Relaxed surfaces of NbAlZn2 (P4/mmm)

Miller indices refer to the conventional cell with roughly a = 3.9 Å, c = 4.0 Å. A slab's termination, or an adsorbate's site, needn't be the most stable one. Unless it was free, the lattice is the bulk crystal's, which may come from another functional.

A (111) slab (4 Al, 4 Nb and 8 Zn atoms), relaxed in RPBE:
16
Lattice="5.5857 0 0 2.7929 4.9113 0 0 0 21.672" pbc="T T F"
Zn 1.378 0.839 7.211
Zn 4.208 0.839 7.211
Al 2.793 3.347 7.226
Nb 5.586 3.305 7.547
Nb 2.793 1.714 9.689
Al 5.586 1.695 9.687
Zn 4.168 4.186 9.681
Zn 7.003 4.186 9.681
Al 2.793 0.187 11.985
Nb 5.586 0.167 11.982
Zn 4.168 2.607 11.991
Zn 7.003 2.607 11.991
Nb 5.586 3.488 14.125
Al 2.793 3.446 14.446
Zn 1.415 1.043 14.461
Zn 4.171 1.043 14.461

A (111) slab with CO added as an adsorbate (4 Al, 1 C, 4 Nb, 1 O and 8 Zn atoms), relaxed in RPBE with the first 8 atoms held:
18
Lattice="5.5857 0 0 2.7929 4.9113 0 0 0 21.672" pbc="T T F"
Zn 1.378 0.839 5.961
Zn 4.208 0.839 5.961
Al 2.793 3.347 5.976
Nb 5.586 3.305 6.297
Nb 2.793 1.714 8.439
Al 5.586 1.695 8.437
Zn 4.168 4.186 8.431
Zn 7.003 4.186 8.431
Al 2.793 0.191 10.724
Zn 4.162 2.604 10.714
Zn 7.01 2.604 10.714
Nb 5.586 0.166 10.773
Nb 5.586 3.481 12.885
Zn 1.413 1.041 13.225
Zn 4.173 1.041 13.225
Al 2.793 3.422 13.182
C 5.583 3.608 14.987
O 5.582 3.662 16.151
